Relaxed structures from a DFT study of the bcc W(110) / 3 O atoms per nm² / fcc Cu(111) junction

They can include metastable forms and reference structures, such as a clean host or a free molecule. Learned potentials proposed many of the starting structures, and made any amorphous part.

One of the parted halves (Cu13O2W70), relaxed in r2SCAN with the first 28 atoms held:
85
Lattice="8.8611 0 0 -2.2153 11.2348 0 0 0 33" pbc="T T F"
W 2.215 0 6.5
W 6.646 0 6.5
W 0 1.605 6.5
W 4.431 1.605 6.5
W 2.215 3.21 6.5
W 6.646 3.21 6.5
W 0 4.815 6.5
W 4.431 4.815 6.5
W 2.215 6.42 6.5
W 6.646 6.42 6.5
W 0 8.025 6.5
W 4.431 8.025 6.5
W 2.215 9.63 6.5
W 6.646 9.63 6.5
W 0 0 8.741
W 4.431 0 8.741
W 2.215 1.605 8.741
W 6.646 1.605 8.741
W 0 3.21 8.741
W 4.431 3.21 8.741
W 2.215 4.815 8.741
W 6.646 4.815 8.741
W 0 6.42 8.741
W 4.431 6.42 8.741
W 2.215 8.025 8.741
W 6.646 8.025 8.741
W 0 9.63 8.741
W 4.431 9.63 8.741
W 0 1.608 10.975
W 4.432 1.61 10.977
W 2.213 3.217 10.98
W 6.65 3.217 10.982
W -0.001 4.822 10.992
W 4.43 4.82 10.986
W 2.216 6.42 11.008
W 6.643 6.421 10.998
W -0.001 8.019 10.992
W 4.432 8.02 10.987
W 2.214 9.623 10.979
W 6.65 9.624 10.982
W 0.002 11.232 10.976
W 4.43 11.231 10.977
W 0.006 0.008 13.192
W 2.219 1.605 13.192
W 6.654 1.602 13.193
W 0.004 3.214 13.215
W 4.436 3.217 13.206
W 2.226 4.823 13.238
W 6.639 4.818 13.241
W 2.225 8.018 13.238
W 6.642 8.023 13.242
W 0.001 9.628 13.212
W 4.436 9.621 13.206
W 2.222 11.233 13.192
W -0.021 6.421 13.257
W 4.451 6.419 13.275
W 2.229 0.018 15.404
W 0.017 1.588 15.412
W 4.445 1.614 15.382
W 2.261 3.197 15.413
W 6.632 3.219 15.409
W 0.019 4.772 15.432
W 0.023 8.07 15.435
W 2.26 9.646 15.412
W 6.632 9.624 15.409
W 4.448 11.23 15.39
W 4.434 4.853 15.509
W 2.156 6.423 15.486
W 4.433 7.99 15.506
W 6.745 6.423 15.662
O 3.85 6.422 16.701
Cu 4.277 0.017 17.395
Cu 2.057 1.6 17.417
Cu 6.524 1.612 17.391
Cu -0.178 3.044 17.436
Cu 4.272 3.027 17.429
Cu 0.082 6.418 17.442
Cu -0.181 9.807 17.435
Cu 4.267 9.812 17.432
Cu 6.514 11.216 17.413
Cu 1.825 4.508 17.479
Cu 1.821 8.344 17.483
Cu 6.54 4.446 17.555
O 6.855 6.424 17.624
Cu 6.541 8.399 17.559

One of the parted halves (Cu72O), relaxed in r2SCAN with the first 36 atoms held:
73
Lattice="8.8611 0 0 -2.2153 11.2348 0 0 0 33" pbc="T T F"
Cu 0.233 0.173 23.769
Cu 4.664 0.173 23.769
Cu 2.449 1.421 23.769
Cu 6.879 1.421 23.769
Cu 0.233 2.669 23.769
Cu 4.664 2.669 23.769
Cu 2.449 3.918 23.769
Cu 6.879 3.918 23.769
Cu 0.233 5.166 23.769
Cu 4.664 5.166 23.769
Cu 2.449 6.414 23.769
Cu 6.879 6.414 23.769
Cu 0.233 7.663 23.769
Cu 4.664 7.663 23.769
Cu 2.449 8.911 23.769
Cu 6.879 8.911 23.769
Cu 0.233 10.159 23.769
Cu 4.664 10.159 23.769
Cu 3.215 0.173 25.834
Cu 7.646 0.173 25.834
Cu 1 1.421 25.834
Cu 5.431 1.421 25.834
Cu 3.215 2.669 25.834
Cu 7.646 2.669 25.834
Cu 1 3.918 25.834
Cu 5.431 3.918 25.834
Cu 3.215 5.166 25.834
Cu 7.646 5.166 25.834
Cu 1 6.414 25.834
Cu 5.431 6.414 25.834
Cu -1.215 7.663 25.834
Cu 3.215 7.663 25.834
Cu 1 8.911 25.834
Cu 5.431 8.911 25.834
Cu -1.215 10.159 25.834
Cu 3.215 10.159 25.834
O 4.588 0.186 18.53
Cu 3.042 0.182 19.585
Cu 5.388 1.504 19.585
Cu 3.172 10.096 19.584
Cu 7.598 0.183 19.704
Cu 0.895 1.445 19.692
Cu 3.107 2.718 19.699
Cu 7.576 2.701 19.689
Cu 0.912 3.936 19.68
Cu 5.356 3.956 19.688
Cu 3.137 5.181 19.68
Cu 7.568 5.184 19.68
Cu 0.92 6.416 19.676
Cu 5.355 6.42 19.68
Cu 3.138 7.643 19.691
Cu -1.302 7.666 19.678
Cu 0.892 8.88 19.697
Cu 5.362 8.9 19.692
Cu -1.32 10.158 19.691
Cu 1.696 0.183 21.695
Cu 6.099 0.181 21.705
Cu 3.897 1.426 21.702
Cu 8.315 1.435 21.733
Cu 1.68 2.678 21.725
Cu 6.101 2.667 21.694
Cu -0.53 3.935 21.73
Cu 3.901 3.924 21.723
Cu 1.687 5.178 21.723
Cu 6.118 5.179 21.729
Cu -0.528 6.424 21.722
Cu 3.905 6.419 21.73
Cu 1.686 7.673 21.722
Cu 6.116 7.668 21.731
Cu -0.535 8.923 21.725
Cu 3.886 8.933 21.693
Cu 1.682 10.171 21.702
Cu 6.101 10.168 21.733
